Relaxed structures: P-3m1 CaMg2Sb2(0001) on Fd-3m Si(100)

5 cells of CaMg2Sb2(0001) on 6 of Si(100), with [1-100] along [011]; the film is strained by −0.9% and −4.7% in the plane and +1.8% along its normal. The learned potential PET-MAD placed the film on the substrate, for up to three pairs of terminations. DFT then relaxed up to 6 Å on each side of the interface, with the rest of the substrate held and the rest of the film rigid, and the same atoms of each slab alone.

The interface (15 Ca, 12 H, 30 Mg, 30 Sb and 102 Si atoms), relaxed in r2SCAN+rVV10:
189
Lattice="-7.6806 0 0 -3.8403 -11.5209 0 0 0 60.48" pbc="T T F"
H -9.598 -9.861 7.345
H -5.758 -9.861 7.345
H -9.598 -6.021 7.345
H -5.758 -6.021 7.345
H -5.758 -2.181 7.345
H -1.918 -2.181 7.345
H -9.606 -7.83 8.495
H -5.766 -7.83 8.495
H -5.766 -3.99 8.495
H -1.926 -3.99 8.495
H -5.766 -0.15 8.495
H -1.926 -0.15 8.495
Si -9.601 -9.298 8.719
Si -5.761 -9.298 8.719
Si -5.761 -5.457 8.719
Si -1.921 -5.457 8.719
Si -5.761 -1.617 8.719
Si -1.921 -1.617 8.719
Si -7.682 -9.625 10.01
Si -3.842 -9.625 10.01
Si -7.682 -5.785 10.01
Si -3.842 -5.785 10.01
Si -7.682 -1.945 10.01
Si -3.842 -1.945 10.01
Si -7.68 -7.703 11.366
Si -3.84 -7.703 11.366
Si -7.68 -3.863 11.366
Si -3.84 -3.863 11.366
Si -7.68 -0.022 11.366
Si -3.84 -0.022 11.366
Si -9.601 -11.519 12.722
Si -5.761 -11.519 12.722
Si -9.601 -7.679 12.722
Si -5.761 -7.679 12.722
Si -5.761 -3.838 12.722
Si -1.921 -3.838 12.722
Si -9.601 -9.601 14.077
Si -5.76 -9.601 14.077
Si -5.76 -5.76 14.077
Si -1.92 -5.76 14.077
Si -5.76 -1.92 14.077
Si -1.92 -1.92 14.077
Si -7.681 -9.601 15.435
Si -3.84 -9.601 15.435
Si -7.681 -5.76 15.435
Si -3.84 -5.76 15.435
Si -7.681 -1.92 15.435
Si -3.84 -1.92 15.435
Si -7.681 -7.681 16.792
Si -3.84 -7.681 16.792
Si -7.681 -3.84 16.792
Si -3.84 -3.84 16.792
Si -3.84 0 16.792
Si 0 0 16.792
Si -9.601 -7.681 18.15
Si -5.76 -7.681 18.15
Si -5.76 -3.84 18.15
Si -1.92 -3.84 18.15
Si -5.76 0 18.15
Si -1.92 0 18.15
Si -9.601 -9.601 19.508
Si -5.76 -9.601 19.508
Si -5.76 -5.76 19.508
Si -1.92 -5.76 19.508
Si -5.76 -1.92 19.508
Si -1.92 -1.92 19.508
Si -7.681 -9.601 20.866
Si -3.84 -9.601 20.866
Si -7.681 -5.76 20.866
Si -3.84 -5.76 20.866
Si -7.681 -1.92 20.866
Si -3.84 -1.92 20.866
Si -7.681 -7.681 22.223
Si -3.84 -7.681 22.223
Si -7.681 -3.84 22.223
Si -3.84 -3.84 22.223
Si -3.84 0 22.223
Si 0 0 22.223
Si -9.601 -7.681 23.581
Si -5.76 -7.681 23.581
Si -5.76 -3.84 23.581
Si -1.92 -3.84 23.581
Si -5.76 0 23.581
Si -1.92 0 23.581
Si -9.601 -9.601 24.939
Si -5.76 -9.601 24.939
Si -5.76 -5.76 24.939
Si -1.92 -5.76 24.939
Si -5.76 -1.92 24.939
Si -1.92 -1.92 24.939
Si -3.82 -9.602 26.255
Si -7.687 -5.867 26.29
Si -3.839 -5.689 26.287
Si -7.679 -1.993 26.287
Si -3.848 -1.815 26.291
Si -7.705 -9.604 26.382
Si -3.83 -7.651 27.556
Si -7.712 -3.974 27.602
Si -3.871 -3.71 27.603
Si -7.669 -0.033 27.556
Si -7.716 -11.509 27.806
Si -7.718 -7.698 27.803
Si -5.792 -3.882 28.945
Si -1.951 -3.806 28.946
Si -5.657 -7.681 28.974
Si -1.815 -0.007 28.975
Si -9.748 -7.64 29.135
Si -5.907 -0.046 29.136
Si -10.454 -9.604 30.33
Si -5.236 -9.604 30.288
Si -5.222 -5.746 30.256
Si -2.745 -5.621 30.292
Si -6.587 -2.067 30.292
Si -1.383 -1.942 30.256
Mg -3.727 -7.397 32.325
Mg -6.843 -5.256 32.286
Mg -3.002 -2.437 32.285
Mg -7.564 -0.293 32.329
Mg -6.782 -9.607 32.419
Sb -1.997 -5.108 32.837
Sb -5.836 -2.583 32.836
Sb -9.651 -9.605 32.867
Sb -5.936 -7.347 33.86
Sb -2.096 -0.347 33.859
Ca -8.611 -7.314 35.145
Ca -4.769 -0.381 35.146
Ca -4.566 -4.987 35.185
Ca -8.406 -2.708 35.183
Ca -4.615 -9.608 35.371
Sb -7.235 -4.993 37.032
Sb -3.394 -2.702 37.032
Sb -7.271 -9.608 37.099
Sb -3.381 -7.287 37.109
Sb -7.222 -0.408 37.109
Mg -9.838 -9.608 38.053
Mg -5.998 -7.304 38.053
Mg -2.158 -5 38.053
Mg -5.998 -2.695 38.053
Mg -2.158 -0.391 38.053
Mg -7.217 -9.609 39.999
Mg -3.377 -7.305 39.999
Mg -7.217 -5 39.999
Mg -3.377 -2.696 39.999
Mg -7.217 -0.392 39.999
Sb -9.81 -9.609 40.976
Sb -5.97 -7.305 40.976
Sb -2.13 -5 40.976
Sb -5.97 -2.696 40.976
Sb -2.13 -0.392 40.976
Ca -4.688 -9.609 42.863
Ca -8.528 -7.305 42.863
Ca -4.688 -5.001 42.863
Ca -8.528 -2.696 42.863
Ca -4.688 -0.392 42.863
Sb -7.246 -9.608 44.75
Sb -3.406 -7.304 44.75
Sb -7.246 -4.999 44.75
Sb -3.406 -2.695 44.75
Sb -7.246 -0.391 44.75
Mg -9.838 -9.608 45.727
Mg -5.998 -7.304 45.727
Mg -2.158 -5 45.727
Mg -5.998 -2.695 45.727
Mg -2.158 -0.391 45.727
Mg -7.217 -9.609 47.673
Mg -3.377 -7.305 47.673
Mg -7.217 -5 47.673
Mg -3.377 -2.696 47.673
Mg -7.217 -0.392 47.673
Sb -9.81 -9.609 48.65
Sb -5.97 -7.305 48.65
Sb -2.13 -5 48.65
Sb -5.97 -2.696 48.65
Sb -2.13 -0.392 48.65
Ca -4.7 -9.61 50.516
Ca -8.54 -7.306 50.516
Ca -4.7 -5.002 50.516
Ca -8.54 -2.697 50.516
Ca -4.7 -0.393 50.516
Sb -7.259 -9.61 52.489
Sb -3.419 -7.306 52.489
Sb -7.259 -5.002 52.489
Sb -3.419 -2.698 52.489
Sb -7.259 -0.394 52.489
Mg -9.859 -9.608 53.194
Mg -6.019 -7.304 53.194
Mg -2.179 -5 53.194
Mg -6.019 -2.696 53.194
Mg -2.179 -0.392 53.194

The strained slab of P-3m1 CaMg2Sb2(0001) alone (15 Ca, 30 Mg and 30 Sb atoms), relaxed in r2SCAN+rVV10:
75
Lattice="-7.6806 0 0 -3.8403 -11.5209 0 0 0 34.56" pbc="T T F"
Mg -3.362 -7.302 6.95
Mg -7.202 -9.606 6.953
Mg -7.203 -4.999 6.953
Mg -3.363 -2.693 6.953
Mg -7.203 -0.39 6.95
Sb -9.799 -9.608 7.658
Sb -5.958 -7.303 7.66
Sb -2.119 -4.999 7.66
Sb -5.96 -2.695 7.66
Sb -2.118 -0.391 7.659
Ca -4.67 -9.611 9.63
Ca -8.511 -7.306 9.631
Ca -4.67 -5.003 9.631
Ca -8.511 -2.697 9.631
Ca -4.671 -0.394 9.631
Sb -7.244 -9.61 11.499
Sb -3.403 -7.306 11.499
Sb -7.244 -5.002 11.499
Sb -3.403 -2.697 11.499
Sb -7.244 -0.394 11.499
Mg -9.842 -9.611 12.47
Mg -6.002 -7.307 12.47
Mg -2.161 -5.003 12.47
Mg -6.002 -2.698 12.47
Mg -2.161 -0.394 12.47
Mg -7.221 -9.612 14.416
Mg -3.381 -7.308 14.416
Mg -7.221 -5.003 14.416
Mg -3.381 -2.699 14.416
Mg -7.221 -0.395 14.416
Sb -9.814 -9.612 15.393
Sb -5.973 -7.308 15.393
Sb -2.133 -5.003 15.393
Sb -5.973 -2.699 15.393
Sb -2.133 -0.395 15.393
Ca -4.691 -9.612 17.28
Ca -8.532 -7.308 17.28
Ca -4.691 -5.004 17.28
Ca -8.532 -2.7 17.28
Ca -4.691 -0.395 17.28
Sb -7.25 -9.611 19.167
Sb -3.409 -7.307 19.167
Sb -7.25 -5.003 19.167
Sb -3.409 -2.698 19.167
Sb -7.25 -0.394 19.167
Mg -9.842 -9.611 20.143
Mg -6.002 -7.307 20.143
Mg -2.161 -5.003 20.143
Mg -6.002 -2.698 20.143
Mg -2.161 -0.394 20.143
Mg -7.221 -9.612 22.09
Mg -3.381 -7.308 22.09
Mg -7.221 -5.003 22.09
Mg -3.381 -2.699 22.09
Mg -7.221 -0.395 22.09
Sb -9.814 -9.612 23.067
Sb -5.973 -7.308 23.067
Sb -2.133 -5.003 23.067
Sb -5.973 -2.699 23.067
Sb -2.133 -0.395 23.067
Ca -4.704 -9.613 24.933
Ca -8.544 -7.309 24.933
Ca -4.704 -5.005 24.933
Ca -8.544 -2.7 24.933
Ca -4.704 -0.396 24.933
Sb -7.263 -9.613 26.906
Sb -3.423 -7.309 26.906
Sb -7.263 -5.005 26.906
Sb -3.423 -2.701 26.906
Sb -7.263 -0.397 26.906
Mg -9.863 -9.611 27.61
Mg -6.022 -7.307 27.61
Mg -2.182 -5.003 27.61
Mg -6.022 -2.699 27.61
Mg -2.182 -0.395 27.61
